Relaxed structures from a DFT study of these cases:
- a Si vacancy with added H near the interface of SiO2 on the polar faces of 4H-SiC
- a Si vacancy near the interface of SiO2 on the polar faces of 4H-SiC

They can include metastable forms and reference structures, such as a clean host or a free molecule. Learned potentials proposed many of the starting structures, and made any amorphous part.

A periodic cell (C91H9O63Si119, charge -2, net moment 1 μB), relaxed in r2SCAN:
282
Lattice="11.0972 0 0 -0.4268 11.089 0 -0.8096 0.6209 25.9901" pbc="T T T"
C 4.062 4.632 0.494
C 4.933 1.631 0.635
C 3.171 7.623 0.617
C 7.961 1.039 0.724
C 1.886 2.38 0.746
C 0.972 5.298 0.717
C 6.158 6.859 0.688
C 8.275 9.024 0.689
C 2.317 10.557 0.746
C 10.85 0.108 0.75
C 10.014 3.049 0.771
C 7.034 3.887 0.765
C 9.183 6.063 0.804
C 0.183 8.285 0.789
C 5.304 9.813 0.769
Si 3.626 2.895 1.229
Si 2.754 5.85 1.167
Si 6.597 2.172 1.342
Si 5.74 5.126 1.29
Si 7.854 7.318 1.346
Si 4.878 8.083 1.327
Si 1.895 8.815 1.337
Si 7.033 10.318 1.266
Si 1.459 0.659 1.372
Si 0.606 3.576 1.378
Si 8.738 4.314 1.385
Si -0.225 6.582 1.428
Si 9.983 9.496 1.37
Si 4.034 11.039 1.356
Si 9.633 1.362 1.487
C 3.621 2.895 3.148
C 2.752 5.84 3.112
C 1.468 0.667 3.245
C 6.596 2.147 3.222
C 0.619 3.606 3.249
C 5.73 5.107 3.182
C 7.877 7.316 3.221
C 4.88 8.069 3.202
C 1.906 8.803 3.218
C 10 9.518 3.244
C 7.035 10.309 3.179
C 4.035 11.033 3.228
C 9.603 1.386 3.316
C 8.737 4.352 3.251
C -0.22 6.569 3.275
Si 5.311 3.382 3.84
Si 2.342 4.121 3.818
Si 4.451 6.338 3.821
Si 1.498 7.069 3.848
Si 6.593 8.567 3.835
Si 6.172 0.426 3.86
Si 3.185 1.176 3.853
Si 0.21 1.893 3.918
Si 8.299 2.629 3.89
Si 10.447 4.841 3.89
Si 7.44 5.591 3.852
Si 9.584 7.802 3.885
Si 3.609 9.303 3.863
Si 0.619 10.025 3.875
Si 8.728 10.749 3.895
C 6.171 0.412 5.743
C 3.184 1.172 5.744
C 5.315 3.374 5.731
C 2.345 4.121 5.718
C 7.446 5.592 5.734
C 4.458 6.339 5.713
C 1.497 7.072 5.734
C 6.594 8.561 5.723
C 3.611 9.3 5.745
C 0.201 1.897 5.784
C 8.298 2.629 5.763
C 10.445 4.848 5.761
C 9.59 7.806 5.758
C 0.621 10.031 5.758
C 8.728 10.754 5.765
Si 1.483 0.669 6.406
Si 9.579 1.393 6.394
Si 6.586 2.13 6.387
Si 3.615 2.889 6.391
Si 0.642 3.628 6.385
Si 8.73 4.359 6.379
Si 5.732 5.105 6.361
Si 2.767 5.839 6.379
Si -0.211 6.579 6.377
Si 7.871 7.326 6.364
Si 4.889 8.063 6.381
Si 1.909 8.802 6.386
Si 10.012 9.532 6.404
Si 7.019 10.273 6.402
Si 4.035 11.023 6.394
C 8.735 4.358 8.246
C 5.734 5.103 8.228
C -0.204 6.585 8.244
C 7.873 7.33 8.223
C 1.479 0.674 8.285
C 9.577 1.393 8.256
C 6.583 2.119 8.26
C 3.617 2.887 8.281
C 0.647 3.631 8.254
C 2.766 5.837 8.257
C 4.896 8.062 8.262
C 1.907 8.808 8.254
C 10.014 9.537 8.278
C 7.022 10.274 8.269
C 4.027 11.021 8.264
Si 6.994 3.852 8.848
Si 9.169 6.118 8.838
Si 7.872 0.902 8.936
Si 1.914 2.404 8.93
Si 10.043 3.107 8.859
Si 4.041 4.614 8.923
Si 1.066 5.352 8.919
Si 6.174 6.826 8.888
Si 3.19 7.574 8.909
Si 0.208 8.308 8.912
Si 8.291 9.046 8.913
Si 2.338 10.524 8.919
Si -0.662 11.269 8.915
Si 4.882 1.64 8.957
Si 5.308 9.796 8.968
C 10.059 3.102 10.714
C 6.993 3.839 10.694
C 9.177 6.123 10.682
C 3.003 7.529 10.731
C 7.898 0.921 10.838
C 1.909 2.417 10.831
C 4.047 4.622 10.826
C 1.06 5.339 10.823
C 6.237 6.762 10.75
C 0.186 8.312 10.796
C 8.29 9.046 10.802
C 5.33 9.928 10.757
C 2.324 10.539 10.801
C -0.665 11.282 10.8
C 4.867 1.672 10.876
Si 8.736 4.36 11.111
H 5.514 7.488 11.148
Si 1.479 0.68 11.415
Si 6.608 2.15 11.449
Si 5.782 5.09 11.414
Si -0.243 6.57 11.402
Si 7.886 7.304 11.414
Si 1.915 8.819 11.436
Si 10.001 9.55 11.402
Si 9.589 1.431 11.457
Si 3.607 2.915 11.503
Si 0.609 3.628 11.462
Si 2.787 5.862 11.472
Si 6.968 10.255 11.45
Si 4.048 10.966 11.476
C 8.744 4.347 12.835
C 1.481 0.683 13.275
C 5.819 5.088 13.302
C -0.275 6.541 13.305
C 7.904 7.281 13.319
C 1.89 8.804 13.311
C 10.017 9.567 13.268
C 9.594 1.461 13.435
C 6.625 2.175 13.382
C 0.574 3.633 13.418
C 2.794 5.868 13.368
C 7.023 10.28 13.357
C 4.021 10.985 13.411
C 3.586 2.928 13.465
C 4.929 8.068 13.721
Si 7.638 5.451 13.811
Si 8.358 2.882 13.881
Si 10.203 4.802 13.856
Si 1.438 7.081 13.898
Si 9.603 7.822 13.856
Si 0.624 10.043 13.888
Si 8.726 10.785 13.931
Si 6.167 0.42 13.962
Si 3.178 1.146 13.96
Si 0.232 1.881 13.999
Si 5.355 3.409 13.964
Si 2.263 4.21 14.041
Si 4.569 6.352 13.973
Si 6.62 8.526 14.032
Si 3.593 9.198 14.081
C 8.729 4.406 15.156
H 1.276 7.129 15.349
O 9.617 7.976 15.495
O 0.642 10.228 15.54
O 6.056 0.465 15.592
O 2.959 1.044 15.601
O 5.518 3.527 15.616
O 4.71 6.017 15.61
O 8.792 10.559 15.577
O 0.433 1.673 15.673
O 2.01 4.467 15.674
O 7.081 8.588 15.667
O 3.17 9.046 15.727
Si 8.569 9.043 16.143
Si 1.538 0.547 16.216
H 8.714 4.444 16.243
Si 5.164 4.8 16.546
Si 6.21 0.788 17.14
H 10.392 1.725 17.062
Si 2.419 5.107 17.107
O 2.466 6.721 17.146
Si 3.039 8.252 17.125
O 7.441 1.82 17.331
O 3.868 4.47 17.473
O 6.266 5.181 17.675
O 8.849 8.999 17.723
O 4.885 1.51 17.765
O 4.526 8.211 17.77
O 1.247 11.479 17.826
O 10.022 1.553 17.943
O 6.062 10.459 17.893
O 2.046 9.034 18.159
O 1.493 4.562 18.335
Si 8.615 2.171 18.378
O 8.739 3.789 18.547
Si 5.575 9.087 18.604
O 8.955 6.505 18.714
Si 8.409 8.024 18.923
O 6.796 8.098 18.992
Si 1.471 10.313 18.952
Si 4.542 2.221 19.179
O 2.969 2.569 19.341
Si 5.868 5.028 19.268
O 5.448 3.492 19.532
Si 8.694 5.102 19.491
Si 1.867 3.696 19.658
H 4.837 5.963 19.711
O 0.049 10.064 19.679
O 8.175 1.461 19.774
O 4.864 9.532 19.983
O 7.219 5.248 20.143
O 0.503 3.009 20.213
O 2.504 10.656 20.185
O 4.973 1.14 20.297
O 9.028 8.611 20.291
O 9.786 4.901 20.666
Si 4.062 10.741 20.665
Si 10.075 9.714 20.829
O 2.419 4.653 20.885
Si 8.66 1.186 21.279
Si -0.537 3.626 21.302
O 9.243 11.006 21.344
O 9.498 2.502 21.74
O 1.048 6.711 21.754
O -0.243 9.038 22.085
O 7.336 0.948 22.205
Si 1.643 5.257 22.176
O 4.522 10.648 22.223
O 0.395 4.237 22.507
Si 0.187 7.648 22.756
Si 5.615 11.521 23.058
O 9.96 6.802 23.199
O 2.528 5.518 23.508
O 5.209 1.566 23.822
O 1.138 7.922 24.045
O 8.835 4.458 24.088
O 4.102 3.7 24.212
O 9.768 2.031 24.311
O 5.079 5.99 24.299
O 3.933 8.179 24.26
O 6.672 8.249 24.267
O 2.387 10.116 24.325
O 8.708 10.375 24.324
O 6.164 10.657 24.297
O -0.001 11.235 24.322
O 2.616 1.583 24.357
Si 9.589 5.877 24.465
Si 3.677 5.177 24.604
Si 4.07 2.205 24.746
Si 5.319 7.512 24.815
Si 2.44 8.561 24.764
Si 7.314 9.672 24.831
Si 1.498 11.318 24.899
Si 9.633 11.624 24.882
Si 8.8 3.121 25.039
O 7.445 2.142 25.312
O -0.093 5.667 25.274
O 8.541 6.758 25.342
H 0.994 3.013 25.641
H 6.257 4.495 25.661
H -0.646 8.86 25.684
H 4.463 10.446 25.667

A periodic cell (C91H9O63Si119, charge -1), relaxed in r2SCAN:
282
Lattice="11.0972 0 0 -0.4268 11.089 0 -0.8096 0.6209 25.9901" pbc="T T T"
C 4.06 4.632 0.494
C 4.93 1.631 0.636
C 3.17 7.621 0.617
C 7.96 1.037 0.723
C 1.884 2.379 0.746
C 0.971 5.297 0.716
C 6.158 6.859 0.688
C 8.275 9.023 0.69
C 2.316 10.556 0.745
C 10.849 0.108 0.75
C 10.013 3.048 0.771
C 7.033 3.886 0.764
C 9.182 6.062 0.803
C 0.182 8.284 0.789
C 5.303 9.812 0.769
Si 3.624 2.895 1.226
Si 2.753 5.849 1.164
Si 6.596 2.171 1.339
Si 5.738 5.125 1.286
Si 7.853 7.317 1.344
Si 4.877 8.082 1.324
Si 1.894 8.814 1.334
Si 7.032 10.317 1.262
Si 1.458 0.658 1.37
Si 0.605 3.575 1.375
Si 8.737 4.313 1.382
Si -0.226 6.581 1.425
Si 9.983 9.495 1.367
Si 4.033 11.039 1.353
Si 9.632 1.361 1.485
C 3.619 2.894 3.149
C 2.75 5.838 3.113
C 1.467 0.665 3.246
C 6.595 2.146 3.222
C 0.617 3.605 3.25
C 5.728 5.107 3.182
C 7.876 7.315 3.222
C 4.878 8.068 3.202
C 1.904 8.801 3.218
C 10 9.517 3.244
C 7.034 10.308 3.178
C 4.034 11.032 3.227
C 9.601 1.385 3.317
C 8.736 4.351 3.251
C -0.222 6.567 3.275
Si 3.184 1.174 3.849
Si 5.309 3.381 3.835
Si 2.34 4.12 3.814
Si 7.438 5.59 3.848
Si 4.449 6.337 3.816
Si 1.496 7.068 3.845
Si 6.591 8.567 3.829
Si 6.171 0.425 3.855
Si 0.209 1.891 3.914
Si 8.298 2.628 3.885
Si 10.445 4.84 3.887
Si 9.583 7.801 3.881
Si 3.607 9.302 3.857
Si 0.618 10.023 3.872
Si 8.727 10.747 3.891
C 6.17 0.412 5.743
C 3.183 1.168 5.746
C 5.312 3.373 5.73
C 2.342 4.118 5.719
C 7.442 5.593 5.734
C 4.454 6.339 5.713
C 1.494 7.069 5.735
C 6.59 8.562 5.721
C 3.608 9.299 5.744
C 0.2 1.894 5.785
C 8.296 2.628 5.763
C 10.442 4.847 5.762
C 9.588 7.805 5.757
C 0.622 10.027 5.76
C 8.727 10.752 5.766
Si 1.482 0.665 6.401
Si 9.578 1.392 6.387
Si 6.584 2.132 6.379
Si 3.612 2.886 6.383
Si 0.64 3.626 6.38
Si 8.726 4.36 6.374
Si 5.727 5.105 6.353
Si 2.764 5.837 6.375
Si -0.214 6.577 6.372
Si 7.867 7.327 6.357
Si 4.885 8.063 6.371
Si 1.909 8.796 6.384
Si 10.013 9.529 6.398
Si 7.018 10.272 6.392
Si 4.036 11.02 6.387
C 8.728 4.36 8.248
C 5.722 5.103 8.223
C -0.21 6.583 8.246
C 7.868 7.337 8.22
C 1.48 0.668 8.287
C 9.576 1.392 8.256
C 6.58 2.123 8.259
C 3.614 2.878 8.279
C 0.643 3.628 8.255
C 2.761 5.83 8.257
C 4.888 8.061 8.259
C 1.909 8.8 8.261
C 10.016 9.535 8.279
C 7.023 10.276 8.27
C 4.032 11.015 8.271
Si 6.985 3.86 8.842
Si 9.159 6.122 8.833
Si 7.871 0.909 8.922
Si 4.881 1.639 8.944
Si 1.909 2.399 8.924
Si 10.036 3.109 8.854
Si 4.033 4.607 8.911
Si 1.058 5.349 8.914
Si 6.166 6.827 8.89
Si 3.187 7.557 8.926
Si 0.209 8.303 8.907
Si 8.296 9.046 8.902
Si 5.316 9.782 8.943
Si 2.337 10.517 8.915
Si -0.663 11.266 8.909
C 10.046 3.102 10.714
C 6.979 3.839 10.694
C 9.168 6.129 10.684
C 6.278 6.719 10.712
C 3.035 7.51 10.744
C 7.89 0.932 10.834
C 1.902 2.409 10.83
C 4.031 4.601 10.819
C 1.041 5.333 10.823
C 0.192 8.306 10.799
C 8.304 9.054 10.798
C 5.357 9.938 10.762
C 2.325 10.527 10.804
C -0.666 11.281 10.801
C 4.872 1.653 10.873
Si 8.724 4.364 11.108
Si 1.475 0.674 11.412
Si 5.754 5.111 11.397
Si -0.247 6.569 11.402
Si 7.857 7.321 11.404
Si 1.934 8.796 11.428
Si 10.013 9.551 11.401
Si 9.59 1.433 11.455
Si 6.601 2.153 11.453
Si 3.595 2.903 11.498
Si 0.599 3.621 11.458
Si 2.778 5.863 11.452
Si 7.001 10.267 11.45
Si 4.03 10.961 11.485
H 4.946 8.163 12.538
C 8.733 4.349 12.834
C 1.476 0.682 13.275
C 5.808 5.092 13.289
C -0.282 6.541 13.309
C 7.895 7.286 13.316
C 1.889 8.802 13.315
C 10.017 9.567 13.273
C 9.586 1.462 13.438
C 6.617 2.179 13.39
C 0.564 3.631 13.418
C 2.786 5.864 13.368
C 7.023 10.282 13.356
C 4.016 10.982 13.42
C 3.579 2.926 13.466
C 4.923 8.079 13.641
Si 7.631 5.449 13.809
Si 8.352 2.886 13.886
Si 10.194 4.801 13.858
Si 1.428 7.077 13.904
Si 9.601 7.824 13.859
Si 0.619 10.048 13.891
Si 8.733 10.788 13.939
Si 6.166 0.43 13.972
Si 3.165 1.153 13.965
Si 0.226 1.88 14.001
Si 5.345 3.414 13.965
Si 2.249 4.202 14.043
Si 4.547 6.3 13.965
Si 6.677 8.543 14.043
Si 3.541 9.239 14.108
C 8.718 4.411 15.158
H 1.272 7.137 15.354
O 9.581 7.968 15.498
O 0.661 10.221 15.544
O 6.053 0.443 15.596
O 2.957 1.038 15.604
O 5.504 3.591 15.609
O 4.755 6.114 15.601
O 8.771 10.547 15.581
O 0.429 1.667 15.671
O 2.002 4.475 15.671
O 7.044 8.587 15.671
O 3.251 9.002 15.731
Si 1.534 0.549 16.227
H 8.701 4.448 16.245
Si 8.547 9.037 16.16
Si 5.171 4.866 16.545
H 10.394 1.742 17.083
Si 2.4 5.115 17.111
O 2.445 6.732 17.137
Si 6.212 0.768 17.151
Si 3.05 8.242 17.155
O 7.442 1.801 17.327
O 3.87 4.526 17.449
O 6.268 5.239 17.673
O 8.819 8.989 17.732
O 4.881 1.487 17.759
O 4.527 8.187 17.806
O 1.238 11.491 17.832
O 6.062 10.432 17.889
O 10.016 1.542 17.953
O 2.054 9.063 18.14
O 1.488 4.561 18.334
Si 8.607 2.163 18.385
O 8.727 3.784 18.533
Si 5.575 9.077 18.636
O 8.954 6.497 18.71
Si 8.406 8.009 18.944
O 6.793 8.087 19.023
Si 1.468 10.327 18.961
Si 4.549 2.219 19.168
O 2.981 2.584 19.316
Si 5.877 5.037 19.27
O 5.468 3.49 19.478
Si 8.7 5.091 19.49
Si 1.871 3.695 19.662
H 4.837 5.952 19.732
O 0.048 10.056 19.675
O 8.162 1.458 19.777
O 4.856 9.543 19.997
O 7.227 5.243 20.145
O 0.514 2.996 20.212
O 2.502 10.669 20.187
O 4.974 1.151 20.297
O 9.04 8.599 20.299
O 9.799 4.886 20.652
Si 4.058 10.756 20.679
Si 10.08 9.71 20.836
O 2.422 4.656 20.88
Si 8.657 1.181 21.283
Si -0.528 3.615 21.302
O 9.24 11 21.336
O 9.503 2.495 21.735
O 1.046 6.71 21.75
O -0.234 9.04 22.088
O 7.336 0.946 22.209
Si 1.645 5.258 22.175
O 4.515 10.663 22.233
O 0.402 4.231 22.503
Si 0.189 7.645 22.759
Si 5.617 11.526 23.069
O 9.96 6.8 23.196
O 2.53 5.523 23.504
O 5.215 1.574 23.831
O 1.139 7.916 24.047
O 8.834 4.458 24.086
O 4.095 3.7 24.21
O 9.768 2.031 24.308
O 5.08 5.988 24.3
O 3.934 8.178 24.259
O 6.674 8.248 24.266
O 2.385 10.113 24.323
O 8.707 10.374 24.322
O 6.162 10.655 24.302
O -0.002 11.234 24.321
O 2.618 1.58 24.356
Si 9.588 5.876 24.464
Si 3.676 5.178 24.603
Si 4.067 2.206 24.747
Si 5.32 7.511 24.813
Si 2.441 8.559 24.763
Si 7.315 9.669 24.83
Si 1.497 11.315 24.896
Si 9.632 11.624 24.88
Si 8.8 3.121 25.037
O 7.447 2.139 25.312
O -0.094 5.665 25.274
O 8.542 6.759 25.342
H 0.992 3.012 25.641
H 6.256 4.494 25.66
H -0.647 8.858 25.684
H 4.46 10.445 25.667

A periodic cell (C91H9O63Si119, charge -1), relaxed in r2SCAN:
282
Lattice="11.0972 0 0 -0.4268 11.089 0 -0.8096 0.6209 25.9901" pbc="T T T"
C 4.059 4.631 0.493
C 4.93 1.631 0.634
C 3.169 7.622 0.616
C 7.959 1.037 0.723
C 1.883 2.378 0.745
C 0.969 5.297 0.715
C 6.156 6.859 0.687
C 8.273 9.023 0.689
C 2.315 10.556 0.745
C 10.848 0.107 0.75
C 10.011 3.047 0.771
C 7.031 3.886 0.764
C 9.181 6.062 0.803
C 0.181 8.284 0.789
C 5.302 9.812 0.768
Si 3.623 2.894 1.223
Si 2.752 5.849 1.161
Si 6.594 2.171 1.337
Si 5.736 5.125 1.284
Si 7.852 7.317 1.342
Si 4.876 8.082 1.322
Si 1.893 8.814 1.333
Si 7.031 10.317 1.26
Si 1.457 0.657 1.368
Si 0.603 3.575 1.373
Si 8.735 4.313 1.381
Si -0.228 6.581 1.424
Si 9.981 9.495 1.366
Si 4.032 11.039 1.351
Si 9.631 1.361 1.484
C 3.618 2.893 3.147
C 2.749 5.838 3.112
C 1.466 0.665 3.245
C 6.593 2.147 3.221
C 0.616 3.604 3.248
C 5.727 5.107 3.181
C 7.874 7.315 3.221
C 4.877 8.068 3.202
C 1.903 8.801 3.218
C 9.998 9.517 3.244
C 7.033 10.308 3.178
C 4.033 11.032 3.227
C 9.6 1.384 3.317
C 8.734 4.352 3.251
C -0.223 6.567 3.275
Si 3.183 1.174 3.847
Si 5.308 3.381 3.832
Si 2.338 4.119 3.81
Si 7.437 5.59 3.846
Si 4.448 6.338 3.813
Si 1.495 7.068 3.842
Si 6.59 8.568 3.827
Si 6.17 0.425 3.852
Si 0.208 1.891 3.912
Si 8.297 2.628 3.883
Si 10.444 4.84 3.885
Si 9.581 7.801 3.88
Si 3.606 9.303 3.855
Si 0.616 10.023 3.87
Si 8.726 10.747 3.89
C 6.17 0.414 5.741
C 3.182 1.168 5.745
C 5.311 3.373 5.728
C 2.341 4.117 5.716
C 7.44 5.593 5.734
C 4.453 6.34 5.712
C 1.493 7.069 5.734
C 6.59 8.564 5.722
C 3.608 9.301 5.745
C 0.2 1.893 5.784
C 8.296 2.629 5.761
C 10.442 4.846 5.761
C 9.586 7.805 5.758
C 0.619 10.027 5.76
C 8.725 10.752 5.767
Si 1.481 0.664 6.4
Si 9.578 1.393 6.386
Si 6.585 2.134 6.376
Si 3.611 2.887 6.381
Si 0.639 3.625 6.378
Si 8.726 4.36 6.373
Si 5.726 5.104 6.35
Si 2.762 5.834 6.369
Si -0.216 6.576 6.371
Si 7.865 7.327 6.356
Si 4.886 8.065 6.366
Si 1.907 8.797 6.38
Si 10.01 9.528 6.398
Si 7.017 10.276 6.392
Si 4.036 11.024 6.385
C 8.728 4.361 8.247
C 5.719 5.1 8.221
C -0.212 6.582 8.245
C 7.862 7.337 8.223
C 1.48 0.667 8.286
C 9.578 1.392 8.255
C 6.582 2.125 8.256
C 3.612 2.879 8.276
C 0.643 3.626 8.253
C 2.76 5.825 8.25
C 4.888 8.065 8.263
C 1.907 8.801 8.256
C 10.011 9.533 8.28
C 7.018 10.281 8.274
C 4.036 11.021 8.271
Si 6.987 3.859 8.842
Si 9.156 6.121 8.834
Si 7.875 0.915 8.922
Si 4.882 1.648 8.942
Si 1.909 2.398 8.925
Si 10.037 3.109 8.855
Si 4.032 4.604 8.913
Si 1.056 5.346 8.913
Si 6.16 6.816 8.882
Si 3.182 7.549 8.904
Si 0.208 8.301 8.906
Si 8.293 9.046 8.91
Si 5.312 9.79 8.924
Si 2.338 10.518 8.916
Si -0.663 11.265 8.911
C 10.047 3.1 10.714
C 6.983 3.837 10.692
C 9.156 6.132 10.683
C 6.274 6.694 10.716
C 3.03 7.497 10.723
C 7.887 0.924 10.831
C 1.905 2.406 10.829
C 4.033 4.596 10.818
C 1.041 5.332 10.819
C 0.201 8.302 10.794
C 8.297 9.053 10.806
C 5.333 9.863 10.799
C 2.335 10.527 10.804
C -0.665 11.278 10.8
C 4.878 1.655 10.868
Si 8.725 4.363 11.112
H 5.1 8.867 11.191
Si 1.477 0.673 11.418
Si 5.751 5.091 11.423
Si -0.248 6.569 11.41
Si 7.853 7.327 11.439
Si 1.939 8.802 11.441
Si 10.016 9.549 11.409
Si 9.589 1.432 11.46
Si 6.605 2.157 11.459
Si 3.6 2.898 11.504
Si 0.603 3.619 11.464
Si 2.785 5.849 11.467
Si 7.021 10.286 11.474
Si 4.028 11.002 11.5
C 8.742 4.349 12.836
C 1.483 0.681 13.275
C 5.817 5.088 13.302
C -0.274 6.541 13.308
C 7.903 7.284 13.331
C 1.901 8.801 13.312
C 10.025 9.565 13.272
C 9.594 1.462 13.434
C 6.625 2.179 13.386
C 0.574 3.631 13.417
C 2.798 5.868 13.363
C 7.032 10.287 13.365
C 4.025 10.989 13.417
C 3.586 2.925 13.464
C 4.941 8.079 13.72
Si 7.637 5.449 13.816
Si 8.36 2.885 13.887
Si 10.203 4.801 13.859
Si 1.442 7.077 13.901
Si 9.608 7.822 13.867
Si 0.632 10.043 13.893
Si 8.74 10.788 13.945
Si 6.173 0.43 13.976
Si 3.174 1.15 13.971
Si 0.235 1.881 14.003
Si 5.353 3.412 13.971
Si 2.262 4.21 14.044
Si 4.572 6.348 13.97
Si 6.637 8.532 14.05
Si 3.591 9.205 14.095
C 8.729 4.407 15.159
H 1.281 7.129 15.351
O 9.617 7.976 15.501
O 0.652 10.225 15.541
O 6.057 0.463 15.598
O 2.959 1.042 15.606
O 5.516 3.542 15.616
O 4.724 6.037 15.604
O 8.802 10.559 15.584
O 0.436 1.669 15.671
O 2.006 4.473 15.669
O 7.085 8.599 15.675
O 3.186 9.037 15.727
Si 1.538 0.545 16.228
H 8.713 4.443 16.245
Si 8.576 9.046 16.161
Si 5.166 4.816 16.55
H 10.395 1.739 17.08
Si 2.411 5.11 17.11
O 2.462 6.725 17.137
Si 3.044 8.25 17.137
Si 6.213 0.787 17.152
O 7.447 1.818 17.328
O 3.864 4.481 17.462
O 6.266 5.195 17.676
O 8.853 8.999 17.736
O 4.886 1.51 17.764
O 4.53 8.208 17.773
O 1.243 11.48 17.832
O 6.065 10.453 17.892
O 10.02 1.546 17.953
O 2.047 9.043 18.153
O 1.488 4.561 18.332
Si 8.613 2.171 18.386
O 8.74 3.791 18.54
Si 5.577 9.085 18.614
O 8.957 6.504 18.712
Si 8.411 8.02 18.936
O 6.798 8.096 18.995
Si 1.468 10.313 18.962
Si 4.541 2.222 19.18
O 2.969 2.573 19.331
Si 5.871 5.032 19.274
O 5.449 3.494 19.521
Si 8.699 5.101 19.492
Si 1.865 3.696 19.66
H 4.838 5.965 19.716
O 0.045 10.057 19.679
O 8.166 1.464 19.777
O 4.86 9.534 19.985
O 7.224 5.247 20.144
O 0.503 3.005 20.212
O 2.502 10.655 20.19
O 4.97 1.141 20.297
O 9.029 8.606 20.302
O 9.792 4.898 20.663
Si 4.06 10.742 20.671
Si 10.075 9.713 20.836
O 2.418 4.656 20.88
Si 8.657 1.186 21.282
Si -0.535 3.624 21.304
O 9.241 11.007 21.341
O 9.498 2.502 21.74
O 1.046 6.713 21.752
O -0.241 9.042 22.09
O 7.336 0.947 22.209
Si 1.642 5.259 22.173
O 4.521 10.649 22.227
O 0.398 4.236 22.506
Si 0.186 7.648 22.757
Si 5.615 11.52 23.061
O 9.958 6.802 23.198
O 2.529 5.521 23.504
O 5.208 1.565 23.825
O 1.135 7.918 24.048
O 8.831 4.459 24.088
O 4.099 3.7 24.211
O 9.766 2.03 24.311
O 5.079 5.987 24.3
O 3.932 8.178 24.259
O 6.673 8.247 24.266
O 2.386 10.114 24.324
O 8.707 10.373 24.324
O 6.162 10.656 24.302
O -0.003 11.233 24.322
O 2.613 1.583 24.357
Si 9.587 5.876 24.462
Si 3.675 5.177 24.599
Si 4.067 2.204 24.743
Si 5.319 7.511 24.811
Si 2.439 8.559 24.76
Si 7.313 9.669 24.828
Si 1.496 11.316 24.895
Si 9.631 11.623 24.878
Si 8.796 3.121 25.036
O 7.443 2.14 25.312
O -0.096 5.663 25.274
O 8.542 6.76 25.343
H 0.991 3.011 25.64
H 6.254 4.495 25.66
H -0.648 8.859 25.684
H 4.46 10.445 25.666
